Relaxed structures: amorphous Al0.7Pr0.3O1.5 on GaN

The learned potential PET-MAD made the insulator by melting and quenching. DFT then relaxed each cell, the stacks only partly.

A periodic stack with two interfaces, and hydrogen caps where the channel is cut (Al32Ga120H18N120O78Pr14), relaxed in r2SCAN:
382
Lattice="9.5674 5.5237 0 -9.5674 5.5237 0 0 0 47.6184" pbc="T T T"
Ga 1.679 2.821 0.121
Ga -4.709 8.283 0.126
Ga 6.417 5.537 0.158
Ga 3.24 5.64 0.159
N -3.176 1.875 0.55
N -1.527 10.14 0.529
N -7.978 4.687 0.65
N -1.564 4.678 0.573
N 0.076 7.365 0.614
N 0.043 1.925 0.66
N -4.774 4.614 0.66
N 4.834 4.626 0.711
N 1.631 4.685 0.685
N -6.315 7.383 0.68
N -3.152 7.374 0.706
N 3.21 7.477 0.656
Ga -1.588 4.622 2.54
Ga 0.001 1.849 2.591
Ga -3.194 1.864 2.566
Ga -7.973 4.615 2.577
Ga -4.784 4.603 2.575
Ga 1.585 4.62 2.609
Ga -6.371 7.356 2.615
Ga -3.184 7.356 2.618
Ga 0.018 7.355 2.565
Ga 3.192 7.398 2.59
Ga -1.571 10.121 2.568
Ga 4.786 4.601 2.65
N 0 0 3.237
N -4.784 2.762 3.237
N -1.595 2.762 3.237
N 1.595 2.762 3.237
N 4.784 2.762 3.237
N -6.378 5.524 3.237
N -3.189 5.524 3.237
N 0 5.524 3.237
N 3.189 5.524 3.237
N 6.378 5.524 3.237
N -1.595 8.286 3.237
N 1.595 8.286 3.237
Ga 0 0 5.194
Ga -4.784 2.762 5.194
Ga -1.595 2.762 5.194
Ga 1.595 2.762 5.194
Ga 4.784 2.762 5.194
Ga -6.378 5.524 5.194
Ga -3.189 5.524 5.194
Ga 0 5.524 5.194
Ga 3.189 5.524 5.194
Ga 6.378 5.524 5.194
Ga -1.595 8.286 5.194
Ga 1.595 8.286 5.194
N -3.189 1.841 5.835
N 0 1.841 5.835
N 3.189 1.841 5.835
N -7.973 4.603 5.835
N -4.784 4.603 5.835
N -1.595 4.603 5.835
N 1.595 4.603 5.835
N 4.784 4.603 5.835
N 7.973 4.603 5.835
N -3.189 7.365 5.835
N 0 7.365 5.835
N 3.189 7.365 5.835
Ga -3.189 1.841 7.792
Ga 0 1.841 7.792
Ga 3.189 1.841 7.792
Ga -7.973 4.603 7.792
Ga -4.784 4.603 7.792
Ga -1.595 4.603 7.792
Ga 1.595 4.603 7.792
Ga 4.784 4.603 7.792
Ga 7.973 4.603 7.792
Ga -3.189 7.365 7.792
Ga 0 7.365 7.792
Ga 3.189 7.365 7.792
N 0 0 8.432
N -4.784 2.762 8.432
N -1.595 2.762 8.432
N 1.595 2.762 8.432
N 4.784 2.762 8.432
N -6.378 5.524 8.432
N -3.189 5.524 8.432
N 0 5.524 8.432
N 3.189 5.524 8.432
N 6.378 5.524 8.432
N -1.595 8.286 8.432
N 1.595 8.286 8.432
Ga 0 0 10.389
Ga -4.784 2.762 10.389
Ga -1.595 2.762 10.389
Ga 1.595 2.762 10.389
Ga 4.784 2.762 10.389
Ga -6.378 5.524 10.389
Ga -3.189 5.524 10.389
Ga 0 5.524 10.389
Ga 3.189 5.524 10.389
Ga 6.378 5.524 10.389
Ga -1.595 8.286 10.389
Ga 1.595 8.286 10.389
N -3.189 1.841 11.029
N 0 1.841 11.029
N 3.189 1.841 11.029
N -7.973 4.603 11.029
N -4.784 4.603 11.029
N -1.595 4.603 11.029
N 1.595 4.603 11.029
N 4.784 4.603 11.029
N 7.973 4.603 11.029
N -3.189 7.365 11.029
N 0 7.365 11.029
N 3.189 7.365 11.029
H -3.189 1.841 12.049
H 0 1.841 12.049
H 3.189 1.841 12.049
H -7.973 4.603 12.049
H -1.595 4.603 12.049
H 4.784 4.603 12.049
H -3.189 7.365 12.049
H 0 7.365 12.049
H 3.189 7.365 12.049
H -3.189 1.841 16.009
H 0 1.841 16.009
H 3.189 1.841 16.009
H -7.973 4.603 16.009
H -1.595 4.603 16.009
H 4.784 4.603 16.009
H -3.189 7.365 16.009
H 0 7.365 16.009
H 3.189 7.365 16.009
N -3.189 1.841 17.029
N 0 1.841 17.029
N 3.189 1.841 17.029
N -7.973 4.603 17.029
N -4.784 4.603 17.029
N -1.595 4.603 17.029
N 1.595 4.603 17.029
N 4.784 4.603 17.029
N 7.973 4.603 17.029
N -3.189 7.365 17.029
N 0 7.365 17.029
N 3.189 7.365 17.029
Ga 0 0 17.669
Ga -4.784 2.762 17.669
Ga -1.595 2.762 17.669
Ga 1.595 2.762 17.669
Ga 4.784 2.762 17.669
Ga -6.378 5.524 17.669
Ga -3.189 5.524 17.669
Ga 0 5.524 17.669
Ga 3.189 5.524 17.669
Ga 6.378 5.524 17.669
Ga -1.595 8.286 17.669
Ga 1.595 8.286 17.669
N 0 0 19.626
N -4.784 2.762 19.626
N -1.595 2.762 19.626
N 1.595 2.762 19.626
N 4.784 2.762 19.626
N -6.378 5.524 19.626
N -3.189 5.524 19.626
N 0 5.524 19.626
N 3.189 5.524 19.626
N 6.378 5.524 19.626
N -1.595 8.286 19.626
N 1.595 8.286 19.626
Ga -3.189 1.841 20.266
Ga 0 1.841 20.266
Ga 3.189 1.841 20.266
Ga -7.973 4.603 20.266
Ga -4.784 4.603 20.266
Ga -1.595 4.603 20.266
Ga 1.595 4.603 20.266
Ga 4.784 4.603 20.266
Ga 7.973 4.603 20.266
Ga -3.189 7.365 20.266
Ga 0 7.365 20.266
Ga 3.189 7.365 20.266
N -3.189 1.841 22.223
N 0 1.841 22.223
N 3.189 1.841 22.223
N -7.973 4.603 22.223
N -4.784 4.603 22.223
N -1.595 4.603 22.223
N 1.595 4.603 22.223
N 4.784 4.603 22.223
N 7.973 4.603 22.223
N -3.189 7.365 22.223
N 0 7.365 22.223
N 3.189 7.365 22.223
Ga 0 0 22.863
Ga -4.784 2.762 22.863
Ga -1.595 2.762 22.863
Ga 1.595 2.762 22.863
Ga 4.784 2.762 22.863
Ga -6.378 5.524 22.863
Ga -3.189 5.524 22.863
Ga 0 5.524 22.863
Ga 3.189 5.524 22.863
Ga 6.378 5.524 22.863
Ga -1.595 8.286 22.863
Ga 1.595 8.286 22.863
N 0 0 24.82
N -4.784 2.762 24.82
N -1.595 2.762 24.82
N 1.595 2.762 24.82
N 4.784 2.762 24.82
N -6.378 5.524 24.82
N -3.189 5.524 24.82
N 0 5.524 24.82
N 3.189 5.524 24.82
N 6.378 5.524 24.82
N -1.595 8.286 24.82
N 1.595 8.286 24.82
Ga -1.61 4.606 25.438
Ga 4.8 4.595 25.434
Ga -0.008 7.358 25.442
Ga 3.195 7.38 25.436
Ga 0 1.845 25.499
Ga -4.785 4.593 25.476
Ga 1.573 4.574 25.483
Ga 7.972 4.605 25.454
Ga -6.381 7.347 25.521
Ga -3.195 7.363 25.46
Ga 6.37 7.361 25.467
Ga 1.583 10.13 25.461
N -1.659 4.612 27.343
N -4.809 4.524 27.414
N 4.759 4.6 27.386
N -0.039 7.296 27.379
N 3.16 7.344 27.397
N 6.339 7.32 27.396
N -3.222 7.366 27.392
N -1.626 10.102 27.383
N 1.505 10.072 27.409
N -0.028 1.842 27.459
N -6.389 7.249 27.481
N 1.556 4.506 27.576
Ga 3.161 5.493 27.792
Ga -1.66 2.774 28.001
Ga -3.264 5.53 28.045
Ga -0.097 5.462 28.04
Ga 1.529 8.225 27.977
Ga -1.63 8.258 27.97
Ga 4.765 2.764 28.106
Ga -6.436 5.348 28.082
Ga 6.354 5.503 28.06
Ga 9.507 5.519 28.066
Ga 4.797 8.229 28.139
Ga 1.607 2.582 28.287
O -2.03 3.167 29.718
O 1.522 7.878 29.832
O -1.292 8.429 29.822
O 4.715 2.975 29.86
O -6.481 4.743 29.865
O 6.581 5.461 29.873
O 9.28 5.552 29.913
O -3.375 5.656 29.878
O -0.535 5.67 29.875
O 4.542 7.919 29.948
O 1.707 1.982 30.04
Al -2.013 4.735 30.527
Al -0.073 7.286 30.495
Al -1.646 10.037 30.508
Al 3.031 8.625 30.566
Pr -5.47 6.662 30.912
Al 0.508 1.184 31.097
Pr -3.043 1.758 31.469
O -0.655 2.191 31.921
O -2.309 4.264 32.164
O 7.866 4.681 32.214
O -0.032 7.265 32.176
O 2.891 8.24 32.271
O -8.532 5.618 32.36
O -5.561 6.655 33.08
Al 1.319 7.73 33.112
Al -1.067 3.418 33.151
O 5.172 6.555 33.176
Al -0.256 10.278 33.255
Al 3.759 7.387 33.712
O -0.082 4.643 33.864
O 0.8 9.082 34.04
O 2.202 6.585 34.113
O -3.115 7.92 34.237
O 4.07 3.759 34.287
Al -4.843 7.663 34.318
O -1.942 2.554 34.417
Pr 6.229 4.767 34.463
O 8.576 5.475 34.646
Pr -7.257 5.675 34.56
Pr -1.635 6.202 34.764
O 0.906 2.005 35.025
Pr 1.909 4.182 35.012
O 3.956 8.434 35.068
Al -0.767 1.546 35.343
O -5.402 6.771 35.718
O -3.158 4.995 36.056
Pr -3.69 2.722 36.379
O -7.63 4.768 36.519
O -0.664 7.257 36.471
O 5.841 5.541 36.575
Pr 1.848 7.83 36.562
O -1.569 1.55 36.897
O 1.952 5.457 36.853
Al -4.294 6.052 36.867
O -3.421 7.242 37.827
Al -1.714 7.771 37.817
O 4.091 7.27 37.874
Al 4.838 5.628 38.045
Al 7.602 5.682 37.957
O -1.542 9.499 37.966
Al -7.058 5.053 38.117
O -5.29 5.295 38.113
Al 2.052 4.693 38.443
O 1.025 3.308 38.509
O 3.812 4.315 38.652
O 1.877 9.002 38.681
O 6.232 6.014 39.112
O -0.678 0.552 39.205
O -7.494 6.374 39.201
Al 0.59 1.839 39.295
O -0.966 7.233 39.347
O 1.734 6.002 39.637
Pr -5.164 7.247 39.622
Pr -0.074 9.38 40.038
Pr 3.357 7.837 40.128
Al -1.741 6.323 40.644
O -0.087 2.258 40.915
O -2.489 4.774 40.853
O -3.126 7.458 40.855
Pr -2.251 1.382 41.066
O -5.377 5.245 41.135
Al 1.169 5.673 41.236
O 1.868 9.227 41.323
O -4.218 2.621 41.41
O 1.79 3.996 41.596
Al -3.954 4.356 41.69
O 4.779 3.942 41.941
O -0.381 6.188 41.879
O -1.911 9.927 41.898
Al -3.226 8.715 42.039
Al -6.874 5.043 42.098
O 2.711 6.328 42.105
Al 1.064 2.454 42.171
Al 3.278 4.628 42.28
O -7.436 6.663 42.403
O -1.378 1.116 43.336
O -3.785 4.68 43.438
Al 8.316 4.894 43.52
O -2.94 7.797 43.525
O -6.45 4.27 43.72
O 0.396 9.958 43.681
O 0.426 2.974 43.785
O 2.791 4.49 43.98
Pr -1.868 5.771 44.159
Pr 2.962 7.453 44.322
Al -0.56 1.761 44.716
Al 1.211 4.09 44.836
Al -4.937 4.668 44.86
O 7.182 4.686 44.878
Al -7.945 4.766 44.894
Al -2.911 8.6 45.057
Al 3.688 4.085 45.422
O -4.961 3.008 45.646
O 0.303 5.382 45.585
O 0.402 0.535 45.727
O -1.337 2.866 45.781
O -6.406 5.476 45.782
O -3.579 5.494 45.799
O 1.597 8.647 45.778
O 5.046 3.104 45.868
O -1.739 7.619 45.899
O 2.212 3.239 46.012
O 3.692 5.739 45.994
Ga 0.071 0.127 47.528
Ga -4.788 2.83 47.473
Ga 0.064 5.549 47.482
Ga -1.55 2.835 47.558
Ga -6.348 5.553 47.601
Ga -3.215 5.558 47.575
Ga -1.53 8.211 47.61
Ga 1.611 8.386 47.593

A periodic stack with two interfaces, and hydrogen caps where the channel is cut (Al32Ga120H18N120O78Pr14), relaxed in r2SCAN:
382
Lattice="9.5674 5.5237 0 -9.5674 5.5237 0 0 0 46.1416" pbc="T T T"
Ga -3.203 5.561 0
Ga 4.777 8.239 0.007
Ga -1.609 8.326 0.034
Ga 1.581 8.277 0.047
Ga -9.565 5.524 0.139
Ga 3.186 5.503 0.092
Ga 6.382 5.575 0.055
N 3.193 1.872 0.579
N -4.792 4.595 0.593
N -1.616 4.629 0.603
N 1.567 4.584 0.613
N -0.037 7.349 0.604
N -3.193 1.877 0.69
N -0.032 1.853 0.668
N -7.944 4.604 0.665
N 4.798 4.628 0.683
N 7.976 4.61 0.704
N 3.17 7.348 0.696
N -3.199 7.403 0.652
Ga 3.189 1.85 2.568
Ga -3.186 1.851 2.606
Ga -0.01 1.85 2.601
Ga -7.964 4.6 2.61
Ga -4.784 4.599 2.571
Ga -1.595 4.606 2.558
Ga 1.584 4.6 2.577
Ga 4.789 4.606 2.613
Ga 7.97 4.602 2.626
Ga -3.19 7.371 2.596
Ga -0.008 7.355 2.572
Ga 3.191 7.364 2.614
N 0 0 3.237
N -4.784 2.762 3.237
N -1.595 2.762 3.237
N 1.595 2.762 3.237
N 4.784 2.762 3.237
N -6.378 5.524 3.237
N -3.189 5.524 3.237
N 0 5.524 3.237
N 3.189 5.524 3.237
N 6.378 5.524 3.237
N -1.595 8.286 3.237
N 1.595 8.286 3.237
Ga 0 0 5.194
Ga -4.784 2.762 5.194
Ga -1.595 2.762 5.194
Ga 1.595 2.762 5.194
Ga 4.784 2.762 5.194
Ga -6.378 5.524 5.194
Ga -3.189 5.524 5.194
Ga 0 5.524 5.194
Ga 3.189 5.524 5.194
Ga 6.378 5.524 5.194
Ga -1.595 8.286 5.194
Ga 1.595 8.286 5.194
N -3.189 1.841 5.834
N 0 1.841 5.834
N 3.189 1.841 5.834
N -7.973 4.603 5.834
N -4.784 4.603 5.834
N -1.595 4.603 5.834
N 1.595 4.603 5.834
N 4.784 4.603 5.834
N 7.973 4.603 5.834
N -3.189 7.365 5.834
N 0 7.365 5.834
N 3.189 7.365 5.834
Ga -3.189 1.841 7.791
Ga 0 1.841 7.791
Ga 3.189 1.841 7.791
Ga -7.973 4.603 7.791
Ga -4.784 4.603 7.791
Ga -1.595 4.603 7.791
Ga 1.595 4.603 7.791
Ga 4.784 4.603 7.791
Ga 7.973 4.603 7.791
Ga -3.189 7.365 7.791
Ga 0 7.365 7.791
Ga 3.189 7.365 7.791
N 0 0 8.432
N -4.784 2.762 8.432
N -1.595 2.762 8.432
N 1.595 2.762 8.432
N 4.784 2.762 8.432
N -6.378 5.524 8.432
N -3.189 5.524 8.432
N 0 5.524 8.432
N 3.189 5.524 8.432
N 6.378 5.524 8.432
N -1.595 8.286 8.432
N 1.595 8.286 8.432
Ga 0 0 10.389
Ga -4.784 2.762 10.389
Ga -1.595 2.762 10.389
Ga 1.595 2.762 10.389
Ga 4.784 2.762 10.389
Ga -6.378 5.524 10.389
Ga -3.189 5.524 10.389
Ga 0 5.524 10.389
Ga 3.189 5.524 10.389
Ga 6.378 5.524 10.389
Ga -1.595 8.286 10.389
Ga 1.595 8.286 10.389
N -3.189 1.841 11.029
N 0 1.841 11.029
N 3.189 1.841 11.029
N -7.973 4.603 11.029
N -4.784 4.603 11.029
N -1.595 4.603 11.029
N 1.595 4.603 11.029
N 4.784 4.603 11.029
N 7.973 4.603 11.029
N -3.189 7.365 11.029
N 0 7.365 11.029
N 3.189 7.365 11.029
H -3.189 1.841 12.049
H 0 1.841 12.049
H 3.189 1.841 12.049
H -7.973 4.603 12.049
H -1.595 4.603 12.049
H 4.784 4.603 12.049
H -3.189 7.365 12.049
H 0 7.365 12.049
H 3.189 7.365 12.049
H -3.189 1.841 16.009
H 0 1.841 16.009
H 3.189 1.841 16.009
H -7.973 4.603 16.009
H -1.595 4.603 16.009
H 4.784 4.603 16.009
H -3.189 7.365 16.009
H 0 7.365 16.009
H 3.189 7.365 16.009
N -3.189 1.841 17.029
N 0 1.841 17.029
N 3.189 1.841 17.029
N -7.973 4.603 17.029
N -4.784 4.603 17.029
N -1.595 4.603 17.029
N 1.595 4.603 17.029
N 4.784 4.603 17.029
N 7.973 4.603 17.029
N -3.189 7.365 17.029
N 0 7.365 17.029
N 3.189 7.365 17.029
Ga 0 0 17.669
Ga -4.784 2.762 17.669
Ga -1.595 2.762 17.669
Ga 1.595 2.762 17.669
Ga 4.784 2.762 17.669
Ga -6.378 5.524 17.669
Ga -3.189 5.524 17.669
Ga 0 5.524 17.669
Ga 3.189 5.524 17.669
Ga 6.378 5.524 17.669
Ga -1.595 8.286 17.669
Ga 1.595 8.286 17.669
N 0 0 19.626
N -4.784 2.762 19.626
N -1.595 2.762 19.626
N 1.595 2.762 19.626
N 4.784 2.762 19.626
N -6.378 5.524 19.626
N -3.189 5.524 19.626
N 0 5.524 19.626
N 3.189 5.524 19.626
N 6.378 5.524 19.626
N -1.595 8.286 19.626
N 1.595 8.286 19.626
Ga -3.189 1.841 20.266
Ga 0 1.841 20.266
Ga 3.189 1.841 20.266
Ga -7.973 4.603 20.266
Ga -4.784 4.603 20.266
Ga -1.595 4.603 20.266
Ga 1.595 4.603 20.266
Ga 4.784 4.603 20.266
Ga 7.973 4.603 20.266
Ga -3.189 7.365 20.266
Ga 0 7.365 20.266
Ga 3.189 7.365 20.266
N -3.189 1.841 22.223
N 0 1.841 22.223
N 3.189 1.841 22.223
N -7.973 4.603 22.223
N -4.784 4.603 22.223
N -1.595 4.603 22.223
N 1.595 4.603 22.223
N 4.784 4.603 22.223
N 7.973 4.603 22.223
N -3.189 7.365 22.223
N 0 7.365 22.223
N 3.189 7.365 22.223
Ga 0 0 22.863
Ga -4.784 2.762 22.863
Ga -1.595 2.762 22.863
Ga 1.595 2.762 22.863
Ga 4.784 2.762 22.863
Ga -6.378 5.524 22.863
Ga -3.189 5.524 22.863
Ga 0 5.524 22.863
Ga 3.189 5.524 22.863
Ga 6.378 5.524 22.863
Ga -1.595 8.286 22.863
Ga 1.595 8.286 22.863
N 0 0 24.82
N -4.784 2.762 24.82
N -1.595 2.762 24.82
N 1.595 2.762 24.82
N 4.784 2.762 24.82
N -6.378 5.524 24.82
N -3.189 5.524 24.82
N 0 5.524 24.82
N 3.189 5.524 24.82
N 6.378 5.524 24.82
N -1.595 8.286 24.82
N 1.595 8.286 24.82
Ga 3.18 1.843 25.423
Ga -4.766 4.606 25.45
Ga 7.957 4.616 25.44
Ga -3.192 7.353 25.443
Ga 1.596 10.121 25.418
Ga 0.003 1.855 25.47
Ga -1.586 4.601 25.537
Ga 1.59 4.602 25.512
Ga 4.782 4.61 25.477
Ga 0.001 7.36 25.483
Ga 3.199 7.355 25.451
Ga 6.385 7.36 25.453
N -6.395 7.338 27.347
N 0.023 1.85 27.427
N -4.733 4.607 27.387
N 4.77 4.585 27.43
N 7.939 4.654 27.373
N -3.186 7.34 27.373
N 3.227 7.339 27.385
N 6.394 7.344 27.377
N 1.61 10.105 27.351
N -1.557 4.575 27.548
N 1.579 4.585 27.476
N -0.003 7.391 27.475
Ga -9.549 5.513 27.914
Ga -6.356 5.498 27.91
Ga -4.808 8.253 27.929
Ga -1.64 8.336 27.934
Ga -4.733 2.751 27.969
Ga 1.653 8.279 27.983
Ga -1.601 2.69 28.111
Ga 1.627 2.732 28.101
Ga 3.175 5.511 28.126
Ga 6.333 5.536 28.123
Ga -3.162 5.511 28.168
Ga 0.027 5.547 28.239
O -2.138 8.723 29.733
O -0.051 10.906 29.749
O -4.609 2.977 29.819
O -6.319 5.379 29.784
O -4.9 7.875 29.762
O 2.054 8.312 29.823
O -1.744 2.135 29.898
O 1.826 2.374 29.934
O 3.105 5.501 29.936
O 5.97 5.782 29.936
O -3.037 5.847 29.968
O 0.335 5.836 30.033
Al -3.276 7.508 30.396
Al -6.125 3.72 30.462
Al -6.308 7.011 30.515
Al -0.959 9.682 30.705
Al -0.494 1.25 30.827
Al -3.43 2.014 30.894
Al 1.08 7.224 30.862
Al 4.522 5.412 30.961
O -0.15 8.351 31.39
Pr 1.51 4.242 31.764
O 4.031 4.062 31.929
O 8.41 5.431 31.904
O 0.087 2.319 32.043
O 4.932 6.743 32.007
O -5.95 3.79 32.13
O -3.324 7.678 32.128
O -2.722 3.053 32.185
O -5.917 6.853 32.222
O 1.603 6.627 32.426
Al 4.668 2.718 32.809
Pr -3.942 4.97 32.796
Al -1.234 2.839 33.148
Pr -1.173 7.329 33.278
O -0.669 4.524 33.435
Al 8.87 5.367 33.678
Pr 3.409 7.606 33.718
O 1.842 4.007 34.04
O -1.459 1.376 34.161
O -8.674 5.12 34.329
O -1.517 9.433 34.296
O -2.906 6.2 34.423
O 4.282 2.797 34.475
O -5.316 4.516 34.559
Pr -6.806 6.312 34.73
Al 0.407 4.789 34.937
Al 3.199 4.069 35.219
O 4.137 5.585 35.199
O -0.37 6.508 35.317
O -3.458 2.896 35.62
Pr 6.434 5.932 35.694
O -0.289 3.443 35.939
Al -2.095 6.363 35.952
O 3.045 8.208 35.993
Al -5.14 3.835 36.262
O 1.678 4.969 36.295
Pr -0.234 8.939 36.428
Al -1.988 3.411 36.479
O 3.02 2.956 36.71
O -5.964 5.531 36.843
O -2.524 7.805 36.822
Al 1.214 3.315 37.102
O -2.17 5.044 37.071
O 8.223 5.265 37.079
O 0.992 1.447 37.312
Pr 3.11 6.439 37.457
O 5.39 6.18 37.764
O -1.902 2.269 37.853
Pr -4.606 7.49 37.864
Al -0.615 0.998 38.041
O -4.603 3.405 37.953
Al -7.353 5.818 37.969
O 1.263 9.893 38.139
O 0.093 7.452 38.302
Al -3.561 2.083 38.56
O 0.646 3.842 38.69
Pr -0.918 5.524 39.145
O -6.459 6.43 39.336
Al 0.993 8.593 39.299
O 2.608 7.904 39.522
O -0.195 0.862 39.719
O 3.304 5.275 39.745
O -3.403 6.026 39.659
O 5.294 3.112 39.975
Pr -5.203 4.277 40.076
O -3.652 2.385 40.263
Pr 1.469 2.666 40.576
Al 2.401 6.503 40.598
Al 4.394 4.394 40.776
O 0.673 6.177 40.754
O 0.369 9.169 40.843
Al -3.598 7.261 40.875
Al -0.056 10.87 41.103
O -0.279 3.391 41.848
O 3.204 3.666 41.955
O -8.262 6.145 41.957
O -2.225 7.518 41.979
O 5.152 5.271 42.13
O 8.115 5.419 42.145
O 2.719 7.122 42.16
O -4.635 4.085 42.293
O -4.62 6.89 42.274
Pr -3.201 1.912 42.511
Pr 0.13 7.365 42.603
Al 4.136 4.364 43.285
Al -4.918 5.464 43.266
Al -0.167 3.602 43.539
Al -3.264 7.587 43.465
Al -8.113 6.306 43.648
Al 8.043 4.834 43.752
Al 3.154 7.225 43.792
O 0.004 5.28 44.181
O -6.487 5.681 44.231
O 1.219 2.49 44.261
O -1.62 2.888 44.269
O 5.031 3.143 44.278
O -1.745 8.566 44.274
O 3.298 5.497 44.373
O 6.721 5.703 44.434
O -3.539 5.997 44.359
O 4.656 7.914 44.354
O 1.68 7.985 44.398
O 0.105 10.873 44.417
Ga -0.014 5.511 46.021
Ga 1.547 2.749 46.117
Ga -1.641 2.764 46.09
Ga 4.805 2.824 46.13
Ga -6.372 5.53 46.131
